Relaxed surfaces of ZnCN2 (P42/mmc)

Miller indices refer to the conventional cell with roughly a = 5.3 Å, c = 5.6 Å. A slab's termination, or an adsorbate's site, needn't be the most stable one. Unless it was free, the lattice is the bulk crystal's, which may come from another functional.

A (101) slab (6 C, 12 N and 6 Zn atoms), relaxed in r2SCAN:
24
Lattice="5.2169 0 0 0 7.7337 0 0 0 23.568" pbc="T T F"
N 0 6.779 7.026
Zn 0 0.838 7.395
C 0 5.979 7.931
N 1.39 2.079 7.953
C 2.608 2.063 7.956
N 3.827 2.079 7.953
N 0 5.138 8.832
Zn 0 3.21 8.882
Zn 0 5.278 10.803
N 0 3.271 10.878
C 0 2.455 11.784
N 1.389 6.322 11.784
C 2.608 6.322 11.784
N 3.828 6.322 11.784
N 0 1.639 12.69
Zn 0 7.365 12.765
Zn 0 1.7 14.686
N 0 7.506 14.736
N 1.39 2.831 15.615
C 2.608 2.847 15.612
N 3.827 2.831 15.615
C 0 6.664 15.637
Zn 0 4.072 16.173
N 0 5.864 16.542

A (112) slab (10 C, 20 N and 10 Zn atoms), relaxed in r2SCAN:
40
Lattice="7.3778 0 0 0 9.3288 0 0 0 24.0253" pbc="T T F"
N 0.806 0.744 7.133
N 2.883 5.408 7.133
C 1.737 0.123 7.568
C 1.952 4.787 7.568
Zn 0.297 2.38 7.807
Zn 3.392 7.044 7.807
N 0.986 4.143 8.007
N 2.703 8.808 8.007
N 6.377 2.736 9.251
N 4.69 7.401 9.251
Zn 0.011 4.412 9.711
Zn 3.678 9.077 9.711
C 5.499 2.065 9.765
C 5.567 6.729 9.765
N 4.614 1.4 10.272
N 6.453 6.065 10.272
N 1.009 4.472 11.454
N 2.68 9.137 11.454
Zn 3.649 1.45 12.013
C 1.844 3.782 12.013
Zn 0.04 6.114 12.013
C 1.844 8.446 12.013
N 2.68 3.092 12.572
N 1.009 7.756 12.572
N 4.614 1.499 13.753
N 6.453 6.164 13.753
C 5.499 0.835 14.26
Zn 3.678 3.152 14.314
C 5.567 5.499 14.26
Zn 0.011 7.816 14.314
N 6.377 0.164 14.775
N 4.69 4.828 14.775
N 2.703 3.421 16.018
N 0.986 8.085 16.018
Zn 0.297 0.52 16.219
Zn 3.392 5.184 16.219
C 1.737 2.777 16.457
C 1.952 7.441 16.457
N 0.806 2.156 16.893
N 2.883 6.82 16.893

A (102) slab (20 C, 40 N and 20 Zn atoms), relaxed in r2SCAN:
80
Lattice="10.4338 0 0 0 11.8936 0 0 0 26.4609" pbc="T T F"
N 1.382 0.837 7.141
N 3.835 0.837 7.141
C 2.608 0.881 7.174
N 5.241 6.048 7.726
N 10.409 6.048 7.726
Zn 0.508 2.013 8.231
Zn 4.709 2.013 8.231
C 0.019 4.943 8.197
C 5.198 4.943 8.197
Zn 0.008 7.64 8.627
Zn 5.209 7.64 8.627
N 0.031 3.804 8.684
N 5.186 3.804 8.684
N 6.606 8.671 9.528
C 7.825 8.655 9.525
N 9.045 8.671 9.528
N 1.389 8.643 9.569
C 2.608 8.632 9.565
N 3.828 8.643 9.569
N 0.033 1.508 10.162
N 5.183 1.508 10.162
Zn 5.26 3.435 10.632
Zn 10.391 3.435 10.632
C 0.017 0.468 10.784
C 5.2 0.468 10.784
Zn 5.224 9.454 10.773
Zn 10.427 9.454 10.773
N 5.227 11.304 11.4
N 10.424 11.304 11.4
N 1.389 4.146 11.859
C 2.608 4.143 11.862
N 3.828 4.146 11.859
N 6.607 4.183 11.882
C 7.825 4.18 11.886
N 9.044 4.183 11.882
N 5.249 8.854 12.675
N 10.402 8.854 12.675
Zn 0.023 4.788 13.152
Zn 5.194 4.788 13.152
C 0 7.769 13.23
C 5.217 7.769 13.23
Zn 5.24 10.751 13.309
Zn 10.411 10.751 13.309
N 0.032 6.685 13.786
N 5.185 6.685 13.786
N 1.39 11.355 14.579
C 2.608 11.358 14.575
N 3.827 11.355 14.579
N 6.605 11.393 14.602
C 7.825 11.395 14.599
N 9.045 11.393 14.602
N 0.01 4.235 15.061
N 5.207 4.235 15.061
C 5.234 3.177 15.677
C 10.417 3.177 15.677
Zn 0.007 6.084 15.688
Zn 5.21 6.084 15.688
Zn 0.043 0.209 15.829
Zn 5.174 0.209 15.829
N 5.25 2.136 16.299
N 10.4 2.136 16.299
N 1.389 6.868 16.933
C 2.608 6.884 16.936
N 3.828 6.868 16.933
N 6.606 6.895 16.892
C 7.825 6.906 16.896
N 9.045 6.895 16.892
Zn 5.225 7.899 17.834
Zn 10.426 7.899 17.834
N 5.248 11.734 17.777
N 10.403 11.734 17.777
Zn 5.724 1.632 18.23
Zn 9.926 1.632 18.23
C 5.235 10.595 18.263
C 10.415 10.595 18.263
N 0.024 9.49 18.735
N 5.193 9.49 18.735
N 6.599 2.808 19.32
C 7.825 2.763 19.287
N 9.052 2.808 19.32
